Relaxed structures: P63/mmc Ti(0001) on Pm-3m LaPb3(100)

10 cells of Ti(0001) on 3 of LaPb3(100), with [1-100] along [010]; the film is strained by +0.8% and −3.0% in the plane and +0.6% along its normal. The learned potential PET-MAD placed the film on the substrate, for up to three pairs of terminations. DFT then relaxed up to 6 Å on each side of the interface, with the rest of the substrate held and the rest of the film rigid, and the same atoms of each slab alone.

The interface (La9Pb27Ti50), relaxed in r2SCAN+rVV10:
86
Lattice="4.921 0 0 0 14.763 0 0 0 38.4" pbc="T T F"
Pb 2.449 2.46 7.237
Pb 2.449 7.381 7.237
Pb 2.449 12.302 7.237
La 4.911 0.003 7.468
La 4.911 4.924 7.468
La 4.911 9.845 7.468
Pb 2.459 0.008 9.731
Pb 4.92 2.463 9.73
Pb 2.459 4.929 9.731
Pb 4.92 7.384 9.73
Pb 2.459 9.85 9.731
Pb 4.92 12.305 9.73
La 0 0 12.167
Pb 2.461 2.461 12.167
La 0 4.921 12.167
Pb 2.461 7.381 12.167
La 0 9.842 12.167
Pb 2.461 12.303 12.167
Pb 2.461 0 14.628
Pb 0 2.461 14.628
Pb 2.461 4.921 14.628
Pb 0 7.381 14.628
Pb 2.461 9.842 14.628
Pb 0 12.303 14.628
Pb 2.457 2.453 16.941
Pb 2.458 7.38 16.935
Pb 2.463 12.298 16.929
La 0.027 4.918 17.132
La 4.917 9.842 17.145
La 4.904 14.754 17.136
Pb 4.825 2.447 19.606
Pb 2.635 4.886 19.599
Pb 4.722 7.376 19.608
Pb 2.438 9.855 19.578
Pb 0.278 12.287 19.602
Pb 2.365 14.743 19.58
Ti 3.798 0.393 22.003
Ti 1.137 4.787 21.99
Ti 1.328 7.752 22.03
Ti 3.782 9.209 22.033
Ti 3.613 12.174 22.012
Ti 1.321 1.84 22.059
Ti 3.703 3.34 22.132
Ti 3.731 6.26 22.133
Ti 1.233 10.717 22.075
Ti 1.27 13.652 22.105
Ti 2.03 0.388 24.286
Ti 4.473 1.81 24.291
Ti 1.967 3.362 24.297
Ti 1.964 6.241 24.274
Ti 4.481 7.781 24.294
Ti 2.013 9.209 24.27
Ti 4.441 10.736 24.283
Ti 2.009 12.164 24.34
Ti 4.43 13.63 24.266
Ti 4.478 4.793 24.364
Ti 3.72 0.368 26.652
Ti 1.26 1.844 26.652
Ti 3.72 3.32 26.652
Ti 1.26 4.796 26.652
Ti 3.72 6.273 26.652
Ti 1.26 7.749 26.652
Ti 3.72 9.225 26.652
Ti 1.26 10.701 26.652
Ti 3.72 12.178 26.652
Ti 1.26 13.654 26.652
Ti 2.001 0.363 29.025
Ti 4.462 1.839 29.025
Ti 2.001 3.315 29.025
Ti 4.462 4.792 29.025
Ti 2.001 6.268 29.025
Ti 4.462 7.744 29.025
Ti 2.001 9.221 29.025
Ti 4.462 10.697 29.025
Ti 2.001 12.173 29.025
Ti 4.462 13.65 29.025
Ti 3.694 0.362 31.21
Ti 1.234 1.839 31.21
Ti 3.694 3.315 31.21
Ti 1.234 4.791 31.21
Ti 3.694 6.268 31.21
Ti 1.234 7.744 31.21
Ti 3.694 9.22 31.21
Ti 1.234 10.696 31.21
Ti 3.694 12.173 31.21
Ti 1.234 13.649 31.21

The strained slab of P63/mmc Ti(0001) alone (Ti50), relaxed in r2SCAN+rVV10:
50
Lattice="4.921 0 0 0 14.763 0 0 0 22.4" pbc="T T F"
Ti 3.689 0.36 6.648
Ti 1.232 4.788 6.648
Ti 1.232 10.692 6.65
Ti 1.231 1.835 6.653
Ti 3.692 3.311 6.651
Ti 3.692 6.265 6.651
Ti 1.23 7.741 6.651
Ti 3.69 9.216 6.651
Ti 3.691 12.169 6.65
Ti 1.232 13.646 6.653
Ti 1.979 0.358 8.821
Ti 4.437 1.833 8.82
Ti 1.977 3.313 8.819
Ti 4.44 4.787 8.819
Ti 1.978 6.263 8.819
Ti 4.438 7.74 8.821
Ti 1.978 9.216 8.821
Ti 4.439 10.693 8.818
Ti 1.978 12.168 8.82
Ti 4.437 13.647 8.818
Ti 3.717 0.36 11.201
Ti 1.256 1.837 11.201
Ti 3.717 3.313 11.201
Ti 1.256 4.789 11.201
Ti 3.717 6.265 11.201
Ti 1.256 7.742 11.201
Ti 3.717 9.218 11.201
Ti 1.256 10.694 11.201
Ti 3.717 12.171 11.201
Ti 1.256 13.647 11.201
Ti 1.998 0.355 13.574
Ti 4.458 1.832 13.574
Ti 1.998 3.308 13.574
Ti 4.458 4.784 13.574
Ti 1.998 6.261 13.574
Ti 4.458 7.737 13.574
Ti 1.998 9.213 13.574
Ti 4.458 10.69 13.574
Ti 1.998 12.166 13.574
Ti 4.458 13.642 13.574
Ti 3.691 0.355 15.759
Ti 1.23 1.831 15.759
Ti 3.691 3.308 15.759
Ti 1.23 4.784 15.759
Ti 3.691 6.26 15.759
Ti 1.23 7.737 15.759
Ti 3.691 9.213 15.759
Ti 1.23 10.689 15.759
Ti 3.691 12.165 15.759
Ti 1.23 13.642 15.759

The interface (La9Pb27Ti50), relaxed in r2SCAN+rVV10:
86
Lattice="4.921 0 0 0 14.763 0 0 0 38.4" pbc="T T F"
Pb 0.003 2.462 7.01
Pb 2.453 4.913 7.002
Pb 0.003 7.383 7.01
Pb 2.453 9.835 7.002
Pb 0.003 12.304 7.01
Pb 2.453 14.755 7.002
Pb 2.459 2.455 9.269
Pb 2.459 7.376 9.269
Pb 2.459 12.297 9.269
La 4.914 4.917 9.769
La 4.914 9.838 9.769
La 4.914 14.759 9.769
Pb 2.461 0 12.101
Pb 0 2.461 12.101
Pb 2.461 4.921 12.101
Pb 0 7.381 12.101
Pb 2.461 9.842 12.101
Pb 0 12.303 12.101
La 0 0 14.562
Pb 2.461 2.461 14.562
La 0 4.921 14.562
Pb 2.461 7.381 14.562
La 0 9.842 14.562
Pb 2.461 12.303 14.562
Pb 2.526 0.002 16.941
Pb 0.049 2.474 16.977
Pb 2.494 4.955 17.038
Pb 2.494 9.807 17.034
Pb 0.048 12.292 16.974
Pb 0.046 7.381 17.088
La 0.102 0 19.197
La 0.059 4.796 19.422
La 0.059 9.972 19.414
Pb 2.593 2.296 19.686
Pb 2.495 7.388 19.737
Pb 2.593 12.466 19.681
Ti 2.304 0.017 22.113
Ti 4.744 7.401 22.091
Ti 4.726 1.505 22.184
Ti 2.248 5.896 22.231
Ti 2.25 8.903 22.226
Ti 4.725 13.295 22.191
Ti 2.208 3.011 22.324
Ti 2.208 11.792 22.327
Ti 4.704 4.475 22.5
Ti 4.704 10.324 22.494
Ti 0.582 0.02 24.428
Ti 3.033 1.465 24.45
Ti 3.076 7.401 24.432
Ti 0.518 2.896 24.538
Ti 0.558 6.006 24.519
Ti 0.559 8.796 24.518
Ti 0.517 11.9 24.538
Ti 3.03 13.333 24.453
Ti 2.918 4.453 24.555
Ti 2.92 10.346 24.553
Ti 2.266 0.018 26.852
Ti 4.726 1.494 26.852
Ti 2.266 2.971 26.852
Ti 4.726 4.447 26.852
Ti 2.266 5.923 26.852
Ti 4.726 7.4 26.852
Ti 2.266 8.876 26.852
Ti 4.726 10.352 26.852
Ti 2.266 11.829 26.852
Ti 4.726 13.305 26.852
Ti 0.547 0.014 29.225
Ti 3.007 1.49 29.225
Ti 0.547 2.966 29.225
Ti 3.007 4.442 29.225
Ti 0.547 5.919 29.225
Ti 3.007 7.395 29.225
Ti 0.547 8.871 29.225
Ti 3.007 10.348 29.225
Ti 0.547 11.824 29.225
Ti 3.007 13.3 29.225
Ti 2.24 0.013 31.41
Ti 4.7 1.489 31.41
Ti 2.24 2.966 31.41
Ti 4.7 4.442 31.41
Ti 2.24 5.918 31.41
Ti 4.7 7.394 31.41
Ti 2.24 8.871 31.41
Ti 4.7 10.347 31.41
Ti 2.24 11.823 31.41
Ti 4.7 13.3 31.41
